Relaxed structures from a DFT study of the etch step *W + *F → WF(g) (the W is an adatom, and takes F from the terrace) on W(110) with 0.9 F per nm² on its terrace

They can include metastable forms and reference structures, such as a clean host or a free molecule. Learned potentials proposed many of the starting structures, and made any amorphous part.

A slab (1 F and 65 W atoms), relaxed in r2SCAN+rVV10 with the first 32 atoms held:
66
Lattice="10.9511 0 0 -3.6504 10.3248 0 0 0 20" pbc="T T F"
W 0.913 1.291 6
W 3.65 1.291 6
W 6.388 1.291 6
W 9.126 1.291 6
W 0 3.872 6
W 2.738 3.872 6
W 5.475 3.872 6
W 8.213 3.872 6
W -0.913 6.453 6
W 1.825 6.453 6
W 4.563 6.453 6
W 7.301 6.453 6
W -1.825 9.034 6
W 0.913 9.034 6
W 3.65 9.034 6
W 6.388 9.034 6
W 0 0 8.235
W 2.738 0 8.235
W 5.476 0 8.235
W 8.213 0 8.235
W -0.913 2.581 8.235
W 1.825 2.581 8.235
W 4.563 2.581 8.235
W 7.301 2.581 8.235
W -1.825 5.162 8.235
W 0.913 5.162 8.235
W 3.65 5.162 8.235
W 6.388 5.162 8.235
W -2.738 7.744 8.235
W 0 7.744 8.235
W 2.738 7.744 8.235
W 5.475 7.744 8.235
W 3.633 1.263 10.448
W 7.319 6.478 10.437
W 0.901 1.292 10.483
W 6.377 1.284 10.479
W 9.113 1.303 10.488
W 0.001 3.871 10.48
W 2.741 3.858 10.483
W 5.469 3.871 10.463
W 8.213 3.882 10.478
W 1.846 6.445 10.498
W -0.902 6.452 10.468
W 4.56 6.459 10.5
W -1.823 9.034 10.482
W 0.928 9.02 10.479
W 3.644 9.038 10.482
W 6.381 9.043 10.483
W 0.001 0.015 12.646
W 2.746 -0.001 12.613
W 8.217 0.024 12.648
W 1.805 2.584 12.647
W 4.542 2.567 12.65
W -1.814 5.147 12.643
W 0.888 5.134 12.618
W 6.409 5.199 12.64
W -2.73 7.738 12.609
W 0.009 7.72 12.627
W 5.513 7.794 12.62
W 1.861 10.289 12.647
W 10.026 2.57 12.659
W 2.707 7.727 12.722
W 7.275 2.599 12.758
W 3.692 5.127 12.791
F 3.279 6.576 14.368
W 5.62 3.784 14.481

A slab (1 F and 65 W atoms), relaxed in r2SCAN+rVV10 with the first 32 atoms held:
66
Lattice="10.9511 0 0 -3.6504 10.3248 0 0 0 20" pbc="T T F"
W 0.913 1.291 6
W 3.65 1.291 6
W 6.388 1.291 6
W 9.126 1.291 6
W 0 3.872 6
W 2.738 3.872 6
W 5.475 3.872 6
W 8.213 3.872 6
W -0.913 6.453 6
W 1.825 6.453 6
W 4.563 6.453 6
W 7.301 6.453 6
W -1.825 9.034 6
W 0.913 9.034 6
W 3.65 9.034 6
W 6.388 9.034 6
W 0 0 8.235
W 2.738 0 8.235
W 5.476 0 8.235
W 8.213 0 8.235
W -0.913 2.581 8.235
W 1.825 2.581 8.235
W 4.563 2.581 8.235
W 7.301 2.581 8.235
W -1.825 5.162 8.235
W 0.913 5.162 8.235
W 3.65 5.162 8.235
W 6.388 5.162 8.235
W -2.738 7.744 8.235
W 0 7.744 8.235
W 2.738 7.744 8.235
W 5.475 7.744 8.235
W 0.883 1.266 10.448
W 4.583 6.485 10.442
W 3.638 1.285 10.478
W 6.372 1.302 10.489
W 9.117 1.288 10.479
W -0.009 3.863 10.5
W 2.741 3.869 10.45
W 5.478 3.885 10.466
W 8.224 3.871 10.495
W -0.902 6.445 10.493
W 7.324 6.447 10.479
W 1.833 6.461 10.479
W -1.821 9.024 10.481
W 0.913 9.036 10.481
W 3.643 9.044 10.482
W 6.392 9.033 10.484
W 10.943 0.017 12.615
W 1.8 2.562 12.637
W 7.234 2.557 12.622
W 6.413 5.135 12.634
W 3.689 5.197 12.633
W -2.719 7.72 12.641
W 0.01 7.733 12.649
W 5.482 7.741 12.611
W 2.721 7.772 12.649
W -0.901 10.305 12.643
W 4.554 10.321 12.635
W 5.467 0.008 12.656
W 10.036 2.565 12.704
W 1.012 5.183 12.713
W 9.112 5.169 12.721
W 4.51 2.607 12.756
F -1.347 3.87 14.327
W 2.786 3.846 14.467

A slab (1 F and 65 W atoms), relaxed in r2SCAN+rVV10 with the first 32 atoms held:
66
Lattice="10.9511 0 0 -3.6504 10.3248 0 0 0 20" pbc="T T F"
W 0.913 1.291 6
W 3.65 1.291 6
W 6.388 1.291 6
W 9.126 1.291 6
W 0 3.872 6
W 2.738 3.872 6
W 5.475 3.872 6
W 8.213 3.872 6
W -0.913 6.453 6
W 1.825 6.453 6
W 4.563 6.453 6
W 7.301 6.453 6
W -1.825 9.034 6
W 0.913 9.034 6
W 3.65 9.034 6
W 6.388 9.034 6
W 0 0 8.235
W 2.738 0 8.235
W 5.476 0 8.235
W 8.213 0 8.235
W -0.913 2.581 8.235
W 1.825 2.581 8.235
W 4.563 2.581 8.235
W 7.301 2.581 8.235
W -1.825 5.162 8.235
W 0.913 5.162 8.235
W 3.65 5.162 8.235
W 6.388 5.162 8.235
W -2.738 7.744 8.235
W 0 7.744 8.235
W 2.738 7.744 8.235
W 5.475 7.744 8.235
W 0.9 1.254 10.448
W 4.586 6.483 10.443
W 3.646 1.28 10.5
W 6.377 1.298 10.494
W 9.115 1.292 10.481
W -0.002 3.858 10.478
W 2.734 3.874 10.451
W 5.48 3.882 10.479
W 8.215 3.873 10.481
W -0.897 6.441 10.489
W 7.312 6.449 10.482
W 1.837 6.459 10.466
W -1.825 9.025 10.479
W 0.908 9.044 10.495
W 6.386 9.038 10.484
W 3.637 9.054 10.479
W 8.185 0.009 12.641
W 1.815 2.551 12.637
W 7.287 2.587 12.649
W 10.016 2.586 12.643
W 3.671 5.21 12.633
W 6.421 5.156 12.649
W -0.001 7.673 12.622
W 5.472 7.748 12.611
W 8.213 7.735 12.635
W 2.704 7.758 12.634
W -3.631 10.323 12.615
W 4.549 2.683 12.713
W -1.814 5.158 12.656
W -0.926 10.317 12.704
W 1.836 10.314 12.72
W 0.955 5.121 12.757
F 4.098 0.02 14.327
W 2.691 3.912 14.468

A slab (1 F and 65 W atoms), relaxed in r2SCAN+rVV10 with the first 32 atoms held:
66
Lattice="10.9511 0 0 -3.6504 10.3248 0 0 0 22.5" pbc="T T F"
W 0.913 1.291 6
W 3.65 1.291 6
W 6.388 1.291 6
W 9.126 1.291 6
W 0 3.872 6
W 2.738 3.872 6
W 5.475 3.872 6
W 8.213 3.872 6
W -0.913 6.453 6
W 1.825 6.453 6
W 4.563 6.453 6
W 7.301 6.453 6
W -1.825 9.034 6
W 0.913 9.034 6
W 3.65 9.034 6
W 6.388 9.034 6
W 0 0 8.235
W 2.738 0 8.235
W 5.476 0 8.235
W 8.213 0 8.235
W -0.913 2.581 8.235
W 1.825 2.581 8.235
W 4.563 2.581 8.235
W 7.301 2.581 8.235
W -1.825 5.162 8.235
W 0.913 5.162 8.235
W 3.65 5.162 8.235
W 6.388 5.162 8.235
W -2.738 7.744 8.235
W 0 7.744 8.235
W 2.738 7.744 8.235
W 5.475 7.744 8.235
W 0.882 1.267 10.448
W 4.583 6.485 10.443
W 3.638 1.285 10.479
W 6.372 1.302 10.489
W 9.116 1.288 10.479
W -0.008 3.863 10.5
W 2.741 3.869 10.451
W 5.477 3.885 10.466
W 8.224 3.871 10.495
W -0.902 6.445 10.494
W 7.324 6.448 10.479
W 1.833 6.461 10.479
W -1.821 9.025 10.481
W 0.913 9.036 10.481
W 3.643 9.044 10.482
W 6.392 9.033 10.484
W 10.943 0.017 12.615
W 1.8 2.562 12.637
W 7.234 2.557 12.622
W 6.413 5.135 12.635
W 3.689 5.198 12.633
W -2.72 7.72 12.641
W 0.01 7.733 12.649
W 5.481 7.741 12.611
W 2.721 7.773 12.65
W -0.901 10.305 12.644
W 4.554 10.322 12.635
W 5.467 0.009 12.656
W 10.036 2.565 12.704
W 1.012 5.184 12.713
W 9.112 5.17 12.721
W 4.51 2.607 12.756
F -1.346 3.869 14.327
W 2.791 3.843 14.468

A molecule (1 F and 1 W atoms, net moment 5 μB), relaxed in r2SCAN+rVV10:
2
pbc="F F F"
W 0.728 -0.564 -0.195
F -0.728 0.564 0.195

A slab (1 F and 65 W atoms), relaxed in r2SCAN+rVV10 with the first 32 atoms held:
66
Lattice="10.9511 0 0 -3.6504 10.3248 0 0 0 22.5" pbc="T T F"
W 0.913 1.291 6
W 3.65 1.291 6
W 6.388 1.291 6
W 9.126 1.291 6
W 0 3.872 6
W 2.738 3.872 6
W 5.475 3.872 6
W 8.213 3.872 6
W -0.913 6.453 6
W 1.825 6.453 6
W 4.563 6.453 6
W 7.301 6.453 6
W -1.825 9.034 6
W 0.913 9.034 6
W 3.65 9.034 6
W 6.388 9.034 6
W 0 0 8.235
W 2.738 0 8.235
W 5.476 0 8.235
W 8.213 0 8.235
W -0.913 2.581 8.235
W 1.825 2.581 8.235
W 4.563 2.581 8.235
W 7.301 2.581 8.235
W -1.825 5.162 8.235
W 0.913 5.162 8.235
W 3.65 5.162 8.235
W 6.388 5.162 8.235
W -2.738 7.744 8.235
W 0 7.744 8.235
W 2.738 7.744 8.235
W 5.475 7.744 8.235
W 3.631 1.264 10.448
W 7.32 6.481 10.447
W 0.899 1.293 10.479
W 6.38 1.285 10.48
W 9.11 1.302 10.488
W 0 3.872 10.478
W 2.735 3.863 10.48
W 5.476 3.872 10.466
W 8.216 3.881 10.48
W 1.841 6.442 10.488
W -0.899 6.45 10.479
W 4.571 6.459 10.48
W -1.825 9.034 10.481
W 0.92 9.023 10.479
W 3.65 9.034 10.478
W 6.381 9.046 10.479
W 8.207 0.02 12.649
W 10.944 0.005 12.64
W 4.52 2.522 12.631
W 1.79 2.59 12.647
W 10.017 2.58 12.649
W -1.791 5.152 12.647
W 0.933 5.163 12.649
W 6.43 5.222 12.63
W -2.736 7.746 12.615
W 0.007 7.738 12.64
W 2.744 7.722 12.649
W 5.455 7.773 12.647
W -0.914 10.322 12.615
W 1.846 10.295 12.647
W 7.241 2.622 12.759
W 3.709 5.119 12.759
W 5.478 3.875 14.518
F 5.498 3.9 16.397
